Relaxed structures: P-3m1 MgCl2(0001) on I-42d AgAlSe2(103)

12 cells of MgCl2(0001) on 2 of AgAlSe2(103), with [1-100] along [010]; the film is strained by −3.3% and −4.5% in the plane and +3.9% along its normal. The learned potential PET-MAD placed the film on the substrate, for up to three pairs of terminations. DFT then relaxed up to 6 Å on each side of the interface, with the rest of the substrate held and the rest of the film rigid, and the same atoms of each slab alone.

The interface (24 Ag, 24 Al, 96 Cl, 48 Mg and 48 Se atoms), relaxed in r2SCAN+rVV10:
240
Lattice="5.9761 0 0 0 20.969 0 0 0 56" pbc="T T F"
Se 4.338 8.941 6.866
Se 1.35 19.425 6.866
Se 4.698 5.257 7.984
Se 1.71 15.741 7.984
Al 5.397 7.537 8.232
Al 2.409 18.021 8.232
Se 4.563 1.524 9.123
Ag 3.424 9.796 9.067
Se 1.575 12.009 9.123
Ag 0.436 20.281 9.067
Al 5.64 3.574 9.297
Al 2.651 14.059 9.297
Se 1.244 7.983 9.703
Se 4.232 18.468 9.703
Ag 3.106 6.109 9.932
Ag 0.118 16.593 9.932
Se 1.685 3.844 10.424
Se 4.673 14.328 10.424
Al 3.024 1.856 10.888
Al 0.036 12.341 10.888
Se 4.653 10.432 11.308
Se 1.665 20.916 11.308
Al 0.02 8.47 11.676
Al 3.008 18.955 11.676
Se 4.483 6.664 12.162
Se 1.495 17.148 12.162
Ag 0.016 4.475 12.377
Ag 3.004 14.959 12.377
Se 4.264 2.513 12.848
Se 1.276 12.998 12.848
Ag 0 0.531 13.235
Ag 2.988 11.015 13.235
Se 1.494 8.847 13.51
Se 4.482 19.331 13.51
Al 2.988 7.05 14.01
Al 0 17.535 14.01
Se 1.712 5.068 14.397
Se 4.7 15.552 14.397
Al 2.988 3.086 14.785
Al 0 13.57 14.785
Se 1.494 1.289 15.285
Se 4.482 11.774 15.285
Ag 0 9.605 15.56
Ag 2.988 20.09 15.56
Se 4.264 7.623 15.947
Se 1.276 18.107 15.947
Ag 0 5.64 16.335
Ag 2.988 16.125 16.335
Se 4.482 3.472 16.609
Se 1.494 13.956 16.609
Al 0 1.675 17.109
Al 2.988 12.16 17.109
Se 1.712 10.178 17.497
Se 4.7 20.662 17.497
Al 2.988 8.195 17.884
Al 0 18.68 17.884
Se 1.494 6.399 18.385
Se 4.482 16.883 18.385
Ag 2.988 4.23 18.659
Ag 0 14.715 18.659
Se 1.276 2.248 19.047
Se 4.264 12.732 19.047
Ag 2.988 0.265 19.434
Ag 0 10.75 19.434
Se 4.482 8.581 19.708
Se 1.494 19.066 19.708
Al 0.006 6.775 20.193
Al 2.996 17.259 20.193
Se 4.666 4.822 20.605
Se 1.685 15.302 20.603
Al 0.016 2.853 20.988
Al 3.022 13.337 20.993
Se 4.491 1.038 21.445
Se 1.536 11.508 21.435
Ag 0.017 19.845 21.829
Ag 3.058 9.36 21.86
Se 1.286 7.332 22.155
Se 4.27 17.8 22.164
Se 1.518 3.289 22.793
Ag 3.239 5.443 22.786
Se 4.563 13.788 22.762
Ag 0.319 15.961 22.802
Al 3.048 1.483 23.312
Al 0.113 11.981 23.304
Al 5.458 7.654 23.63
Al 2.469 18.128 23.641
Se 1.775 20.383 23.744
Se 4.811 9.922 23.768
Ag 2.542 14.37 24.335
Ag 5.445 3.855 24.371
Ag 5.785 0.455 24.885
Ag 2.864 10.985 24.91
Se 4.405 6.192 24.99
Se 1.455 16.665 25.029
Se 3.927 1.998 25.388
Se 1.006 12.536 25.364
Cl 2.525 0.337 28.342
Cl 2.528 3.835 28.35
Cl 2.526 7.325 28.318
Cl 5.503 9.078 28.312
Cl 2.512 10.822 28.344
Cl 2.498 14.304 28.338
Cl 5.498 16.05 28.309
Cl 2.528 17.82 28.315
Cl 5.516 19.578 28.294
Cl 5.548 2.09 28.393
Cl 5.527 5.559 28.356
Cl 5.456 12.565 28.391
Mg 0.529 7.327 29.737
Mg 3.508 9.068 29.746
Mg 3.503 16.062 29.733
Mg 0.519 17.811 29.709
Mg 3.519 19.558 29.738
Mg 0.541 0.331 29.777
Mg 3.522 2.087 29.764
Mg 0.547 3.837 29.803
Mg 3.521 5.581 29.752
Mg 0.502 10.818 29.762
Mg 3.486 12.575 29.801
Mg 0.501 14.32 29.761
Cl 4.51 17.808 31.149
Cl 4.51 0.324 31.176
Cl 1.538 2.077 31.207
Cl 4.506 3.837 31.195
Cl 1.53 5.599 31.189
Cl 4.511 7.334 31.165
Cl 1.506 9.071 31.168
Cl 4.487 10.805 31.193
Cl 1.491 12.57 31.195
Cl 4.485 14.338 31.196
Cl 1.505 16.073 31.155
Cl 1.521 19.536 31.165
Cl 2.485 0.341 34.279
Cl 5.473 2.088 34.279
Cl 2.485 3.836 34.279
Cl 5.473 5.583 34.279
Cl 2.485 7.331 34.279
Cl 5.473 9.078 34.279
Cl 2.485 10.825 34.279
Cl 5.473 12.573 34.279
Cl 2.485 14.32 34.279
Cl 5.473 16.068 34.279
Cl 2.485 17.815 34.279
Cl 5.473 19.562 34.279
Mg 0.489 0.342 35.702
Mg 3.477 2.089 35.702
Mg 0.489 3.837 35.702
Mg 3.477 5.584 35.702
Mg 0.489 7.331 35.702
Mg 3.477 9.079 35.702
Mg 0.489 10.826 35.702
Mg 3.477 12.574 35.702
Mg 0.489 14.321 35.702
Mg 3.477 16.069 35.702
Mg 0.489 17.816 35.702
Mg 3.477 19.563 35.702
Cl 4.468 0.341 37.124
Cl 1.48 2.089 37.124
Cl 4.468 3.836 37.124
Cl 1.48 5.584 37.124
Cl 4.468 7.331 37.124
Cl 1.48 9.078 37.124
Cl 4.468 10.826 37.124
Cl 1.48 12.573 37.124
Cl 4.468 14.321 37.124
Cl 1.48 16.068 37.124
Cl 4.468 17.815 37.124
Cl 1.48 19.563 37.124
Cl 2.485 0.341 40.354
Cl 5.473 2.088 40.354
Cl 2.485 3.836 40.354
Cl 5.473 5.583 40.354
Cl 2.485 7.331 40.354
Cl 5.473 9.078 40.354
Cl 2.485 10.825 40.354
Cl 5.473 12.573 40.354
Cl 2.485 14.32 40.354
Cl 5.473 16.068 40.354
Cl 2.485 17.815 40.354
Cl 5.473 19.562 40.354
Mg 0.489 0.342 41.776
Mg 3.477 2.089 41.776
Mg 0.489 3.837 41.776
Mg 3.477 5.584 41.776
Mg 0.489 7.331 41.776
Mg 3.477 9.079 41.776
Mg 0.489 10.826 41.776
Mg 3.477 12.574 41.776
Mg 0.489 14.321 41.776
Mg 3.477 16.069 41.776
Mg 0.489 17.816 41.776
Mg 3.477 19.563 41.776
Cl 4.468 0.341 43.199
Cl 1.48 2.089 43.199
Cl 4.468 3.836 43.199
Cl 1.48 5.584 43.199
Cl 4.468 7.331 43.199
Cl 1.48 9.078 43.199
Cl 4.468 10.826 43.199
Cl 1.48 12.573 43.199
Cl 4.468 14.321 43.199
Cl 1.48 16.068 43.199
Cl 4.468 17.815 43.199
Cl 1.48 19.563 43.199
Cl 2.468 0.346 46.303
Cl 5.456 2.093 46.303
Cl 2.468 3.841 46.303
Cl 5.456 5.588 46.303
Cl 2.468 7.335 46.303
Cl 5.456 9.083 46.303
Cl 2.468 10.83 46.303
Cl 5.456 12.578 46.303
Cl 2.468 14.325 46.303
Cl 5.456 16.072 46.303
Cl 2.468 17.82 46.303
Cl 5.456 19.567 46.303
Mg 0.469 0.347 47.723
Mg 3.457 2.094 47.723
Mg 0.469 3.841 47.723
Mg 3.457 5.589 47.723
Mg 0.469 7.336 47.723
Mg 3.457 9.084 47.723
Mg 0.469 10.831 47.723
Mg 3.457 12.579 47.723
Mg 0.469 14.326 47.723
Mg 3.457 16.073 47.723
Mg 0.469 17.821 47.723
Mg 3.457 19.568 47.723
Cl 4.449 0.344 49.151
Cl 1.461 2.092 49.151
Cl 4.449 3.839 49.151
Cl 1.461 5.587 49.151
Cl 4.449 7.334 49.151
Cl 1.461 9.081 49.151
Cl 4.449 10.829 49.151
Cl 1.461 12.576 49.151
Cl 4.449 14.324 49.151
Cl 1.461 16.071 49.151
Cl 4.449 17.819 49.151
Cl 1.461 19.566 49.151

The strained slab of P-3m1 MgCl2(0001) alone (96 Cl and 48 Mg atoms), relaxed in r2SCAN+rVV10:
144
Lattice="5.9761 0 0 0 20.969 0 0 0 34.56" pbc="T T F"
Cl 2.491 0.339 6.873
Cl 5.478 2.087 6.872
Cl 2.492 3.834 6.872
Cl 5.478 5.582 6.872
Cl 2.49 7.33 6.873
Cl 5.478 9.078 6.871
Cl 2.49 10.824 6.873
Cl 5.477 12.572 6.873
Cl 2.49 14.318 6.872
Cl 5.478 16.065 6.872
Cl 2.491 17.813 6.873
Cl 5.478 19.56 6.871
Mg 0.492 0.341 8.299
Mg 3.481 2.088 8.3
Mg 0.493 3.837 8.298
Mg 3.481 5.585 8.299
Mg 0.492 7.332 8.299
Mg 3.481 9.079 8.3
Mg 0.492 10.827 8.3
Mg 3.48 12.574 8.301
Mg 0.493 14.321 8.3
Mg 3.481 16.068 8.3
Mg 0.493 17.815 8.3
Mg 3.481 19.563 8.3
Cl 4.474 0.341 9.718
Cl 1.484 2.089 9.716
Cl 4.473 3.837 9.717
Cl 1.484 5.584 9.716
Cl 4.473 7.332 9.718
Cl 1.484 9.079 9.717
Cl 4.473 10.826 9.719
Cl 1.484 12.573 9.718
Cl 4.474 14.32 9.719
Cl 1.485 16.068 9.718
Cl 4.473 17.815 9.719
Cl 1.485 19.562 9.717
Cl 2.485 0.342 12.817
Cl 5.473 2.089 12.817
Cl 2.485 3.836 12.817
Cl 5.473 5.584 12.817
Cl 2.485 7.331 12.817
Cl 5.473 9.079 12.817
Cl 2.485 10.826 12.817
Cl 5.473 12.573 12.817
Cl 2.485 14.321 12.817
Cl 5.473 16.068 12.817
Cl 2.485 17.816 12.817
Cl 5.473 19.563 12.817
Mg 0.488 0.342 14.239
Mg 3.476 2.09 14.239
Mg 0.488 3.837 14.239
Mg 3.476 5.585 14.239
Mg 0.488 7.332 14.239
Mg 3.476 9.079 14.239
Mg 0.488 10.827 14.239
Mg 3.476 12.574 14.239
Mg 0.488 14.322 14.239
Mg 3.476 16.069 14.239
Mg 0.488 17.817 14.239
Mg 3.476 19.564 14.239
Cl 4.467 0.342 15.662
Cl 1.479 2.089 15.662
Cl 4.467 3.837 15.662
Cl 1.479 5.584 15.662
Cl 4.467 7.332 15.662
Cl 1.479 9.079 15.662
Cl 4.467 10.826 15.662
Cl 1.479 12.574 15.662
Cl 4.467 14.321 15.662
Cl 1.479 16.069 15.662
Cl 4.467 17.816 15.662
Cl 1.479 19.563 15.662
Cl 2.485 0.342 18.891
Cl 5.473 2.089 18.891
Cl 2.485 3.836 18.891
Cl 5.473 5.584 18.891
Cl 2.485 7.331 18.891
Cl 5.473 9.079 18.891
Cl 2.485 10.826 18.891
Cl 5.473 12.573 18.891
Cl 2.485 14.321 18.891
Cl 5.473 16.068 18.891
Cl 2.485 17.816 18.891
Cl 5.473 19.563 18.891
Mg 0.488 0.342 20.314
Mg 3.476 2.09 20.314
Mg 0.488 3.837 20.314
Mg 3.476 5.585 20.314
Mg 0.488 7.332 20.314
Mg 3.476 9.079 20.314
Mg 0.488 10.827 20.314
Mg 3.476 12.574 20.314
Mg 0.488 14.322 20.314
Mg 3.476 16.069 20.314
Mg 0.488 17.817 20.314
Mg 3.476 19.564 20.314
Cl 4.467 0.342 21.737
Cl 1.479 2.089 21.737
Cl 4.467 3.837 21.737
Cl 1.479 5.584 21.737
Cl 4.467 7.332 21.737
Cl 1.479 9.079 21.737
Cl 4.467 10.826 21.737
Cl 1.479 12.574 21.737
Cl 4.467 14.321 21.737
Cl 1.479 16.069 21.737
Cl 4.467 17.816 21.737
Cl 1.479 19.563 21.737
Cl 2.467 0.346 24.84
Cl 5.455 2.094 24.84
Cl 2.467 3.841 24.84
Cl 5.455 5.588 24.84
Cl 2.467 7.336 24.84
Cl 5.455 9.083 24.84
Cl 2.467 10.831 24.84
Cl 5.455 12.578 24.84
Cl 2.467 14.326 24.84
Cl 5.455 16.073 24.84
Cl 2.467 17.82 24.84
Cl 5.455 19.568 24.84
Mg 0.469 0.347 26.26
Mg 3.457 2.095 26.26
Mg 0.469 3.842 26.26
Mg 3.457 5.59 26.26
Mg 0.469 7.337 26.26
Mg 3.457 9.084 26.26
Mg 0.469 10.832 26.26
Mg 3.457 12.579 26.26
Mg 0.469 14.327 26.26
Mg 3.457 16.074 26.26
Mg 0.469 17.822 26.26
Mg 3.457 19.569 26.26
Cl 4.448 0.345 27.689
Cl 1.46 2.092 27.689
Cl 4.448 3.84 27.689
Cl 1.46 5.587 27.689
Cl 4.448 7.335 27.689
Cl 1.46 9.082 27.689
Cl 4.448 10.83 27.689
Cl 1.46 12.577 27.689
Cl 4.448 14.324 27.689
Cl 1.46 16.072 27.689
Cl 4.448 17.819 27.689
Cl 1.46 19.567 27.689

The interface (24 Ag, 24 Al, 96 Cl, 48 Mg and 48 Se atoms), relaxed in r2SCAN+rVV10:
240
Lattice="5.9761 0 0 0 20.969 0 0 0 56" pbc="T T F"
Se 0.95 7.962 6.987
Se 3.938 18.447 6.987
Se 1.466 3.709 7.442
Se 4.454 14.194 7.442
Ag 2.786 9.402 7.774
Ag 5.774 19.886 7.774
Ag 2.403 6.085 8.095
Ag 5.391 16.57 8.095
Al 2.512 2.252 8.806
Al 5.5 12.737 8.806
Se 1.773 0.008 8.858
Se 4.761 10.492 8.858
Al 0.067 8.403 9.089
Al 3.055 18.887 9.089
Se 4.518 6.587 9.647
Se 1.53 17.072 9.647
Ag 0.302 4.455 9.664
Ag 3.29 14.939 9.664
Se 4.3 2.586 10.314
Se 1.312 13.071 10.314
Ag 5.898 0.482 10.725
Ag 2.91 10.967 10.725
Se 1.474 8.781 11.022
Se 4.462 19.266 11.022
Al 3.028 7.006 11.467
Al 0.04 17.491 11.467
Se 1.683 5.048 11.867
Se 4.671 15.533 11.867
Al 2.988 3.086 12.262
Al 0 13.57 12.262
Se 1.494 1.289 12.762
Se 4.482 11.774 12.762
Ag 0 9.605 13.037
Ag 2.988 20.09 13.037
Se 4.264 7.623 13.424
Se 1.276 18.107 13.424
Ag 0 5.64 13.812
Ag 2.988 16.125 13.812
Se 4.482 3.472 14.086
Se 1.494 13.956 14.086
Al 0 1.675 14.586
Al 2.988 12.16 14.586
Se 1.712 10.178 14.974
Se 4.7 20.662 14.974
Al 2.988 8.195 15.361
Al 0 18.68 15.361
Se 1.494 6.399 15.862
Se 4.482 16.883 15.862
Ag 2.988 4.23 16.136
Ag 0 14.715 16.136
Se 1.276 2.248 16.524
Se 4.264 12.732 16.524
Ag 2.988 0.265 16.911
Ag 0 10.75 16.911
Se 4.482 8.581 17.186
Se 1.494 19.066 17.186
Al 0 6.785 17.686
Al 2.988 17.27 17.686
Se 4.7 4.803 18.073
Se 1.712 15.287 18.073
Al 0 2.82 18.461
Al 2.988 13.305 18.461
Se 4.482 1.024 18.961
Se 1.494 11.508 18.961
Ag 2.988 9.34 19.236
Ag 0 19.824 19.236
Se 1.299 7.347 19.622
Se 4.271 17.827 19.638
Ag 3.038 5.381 20.113
Ag 0.031 15.864 20.084
Se 1.482 3.213 20.322
Se 4.493 13.687 20.288
Al 3.009 1.417 20.792
Al 0.02 11.873 20.769
Se 4.662 9.941 21.171
Se 1.693 20.395 21.161
Al 0.06 8.046 21.565
Al 3.002 18.468 21.575
Se 4.696 6.066 22.06
Se 1.635 16.498 22.079
Ag 3.33 14.439 22.55
Ag 0.211 3.841 22.631
Se 1.321 12.597 22.628
Se 4.264 1.949 22.731
Al 2.708 6.404 23.227
Ag 3.095 10.747 23.342
Al 5.603 16.649 23.272
Ag 0.152 20.707 23.329
Se 1.547 8.408 23.382
Se 4.429 18.653 23.484
Al 2.393 2.458 24.09
Al 5.523 12.705 24.2
Se 1.807 4.729 24.57
Se 4.783 14.945 24.67
Se 1.146 1.04 25.265
Se 4.764 10.912 25.26
Cl 3.428 1.572 28.22
Cl 0.432 3.321 28.204
Cl 3.424 5.074 28.176
Cl 0.433 6.834 28.179
Cl 3.426 8.592 28.208
Cl 0.424 13.798 28.217
Cl 3.401 15.548 28.213
Cl 0.413 17.3 28.197
Cl 3.413 19.053 28.21
Cl 0.451 10.325 28.262
Cl 3.403 12.078 28.28
Cl 0.414 20.772 28.274
Mg 5.415 1.58 29.65
Mg 2.43 3.326 29.617
Mg 5.422 5.074 29.602
Mg 2.432 6.827 29.6
Mg 5.422 8.569 29.637
Mg 5.403 15.554 29.628
Mg 2.416 17.311 29.621
Mg 2.426 20.799 29.649
Mg 2.432 10.317 29.682
Mg 5.411 12.059 29.674
Mg 2.418 13.809 29.675
Mg 5.401 19.047 29.663
Cl 4.424 3.343 31.047
Cl 1.442 5.082 31.027
Cl 4.426 6.812 31.032
Cl 1.44 1.59 31.064
Cl 1.442 8.546 31.067
Cl 4.429 10.302 31.091
Cl 1.426 12.07 31.105
Cl 4.426 13.826 31.082
Cl 1.422 15.569 31.055
Cl 4.411 17.294 31.055
Cl 1.435 19.037 31.069
Cl 4.413 20.8 31.082
Cl 3.467 1.58 34.179
Cl 0.479 3.327 34.179
Cl 3.467 5.075 34.179
Cl 0.479 6.822 34.179
Cl 3.467 8.569 34.179
Cl 0.479 10.317 34.179
Cl 3.467 12.064 34.179
Cl 0.479 13.812 34.179
Cl 3.467 15.559 34.179
Cl 0.479 17.306 34.179
Cl 3.467 19.054 34.179
Cl 0.479 20.801 34.179
Mg 5.463 1.581 35.602
Mg 2.475 3.328 35.602
Mg 5.463 5.075 35.602
Mg 2.475 6.823 35.602
Mg 5.463 8.57 35.602
Mg 2.475 10.318 35.602
Mg 5.463 12.065 35.602
Mg 2.475 13.813 35.602
Mg 5.463 15.56 35.602
Mg 2.475 17.307 35.602
Mg 5.463 19.055 35.602
Mg 2.475 20.802 35.602
Cl 1.484 1.58 37.024
Cl 4.472 3.328 37.024
Cl 1.484 5.075 37.024
Cl 4.472 6.822 37.024
Cl 1.484 8.57 37.024
Cl 4.472 10.317 37.024
Cl 1.484 12.065 37.024
Cl 4.472 13.812 37.024
Cl 1.484 15.559 37.024
Cl 4.472 17.307 37.024
Cl 1.484 19.054 37.024
Cl 4.472 20.802 37.024
Cl 3.467 1.58 40.253
Cl 0.479 3.327 40.253
Cl 3.467 5.075 40.253
Cl 0.479 6.822 40.253
Cl 3.467 8.569 40.253
Cl 0.479 10.317 40.253
Cl 3.467 12.064 40.253
Cl 0.479 13.812 40.253
Cl 3.467 15.559 40.253
Cl 0.479 17.306 40.253
Cl 3.467 19.054 40.253
Cl 0.479 20.801 40.253
Mg 5.463 1.581 41.676
Mg 2.475 3.328 41.676
Mg 5.463 5.075 41.676
Mg 2.475 6.823 41.676
Mg 5.463 8.57 41.676
Mg 2.475 10.318 41.676
Mg 5.463 12.065 41.676
Mg 2.475 13.813 41.676
Mg 5.463 15.56 41.676
Mg 2.475 17.307 41.676
Mg 5.463 19.055 41.676
Mg 2.475 20.802 41.676
Cl 1.484 1.58 43.099
Cl 4.472 3.328 43.099
Cl 1.484 5.075 43.099
Cl 4.472 6.822 43.099
Cl 1.484 8.57 43.099
Cl 4.472 10.317 43.099
Cl 1.484 12.065 43.099
Cl 4.472 13.812 43.099
Cl 1.484 15.559 43.099
Cl 4.472 17.307 43.099
Cl 1.484 19.054 43.099
Cl 4.472 20.802 43.099
Cl 3.484 1.585 46.203
Cl 0.496 3.332 46.203
Cl 3.484 5.079 46.203
Cl 0.496 6.827 46.203
Cl 3.484 8.574 46.203
Cl 0.496 10.322 46.203
Cl 3.484 12.069 46.203
Cl 0.496 13.816 46.203
Cl 3.484 15.564 46.203
Cl 0.496 17.311 46.203
Cl 3.484 19.059 46.203
Cl 0.496 20.806 46.203
Mg 5.482 1.586 47.623
Mg 2.494 3.333 47.623
Mg 5.482 5.08 47.623
Mg 2.494 6.828 47.623
Mg 5.482 8.575 47.623
Mg 2.494 10.323 47.623
Mg 5.482 12.07 47.623
Mg 2.494 13.818 47.623
Mg 5.482 15.565 47.623
Mg 2.494 17.312 47.623
Mg 5.482 19.06 47.623
Mg 2.494 20.807 47.623
Cl 1.503 1.583 49.051
Cl 4.491 3.331 49.051
Cl 1.503 5.078 49.051
Cl 4.491 6.825 49.051
Cl 1.503 8.573 49.051
Cl 4.491 10.32 49.051
Cl 1.503 12.068 49.051
Cl 4.491 13.815 49.051
Cl 1.503 15.562 49.051
Cl 4.491 17.31 49.051
Cl 1.503 19.057 49.051
Cl 4.491 20.805 49.051
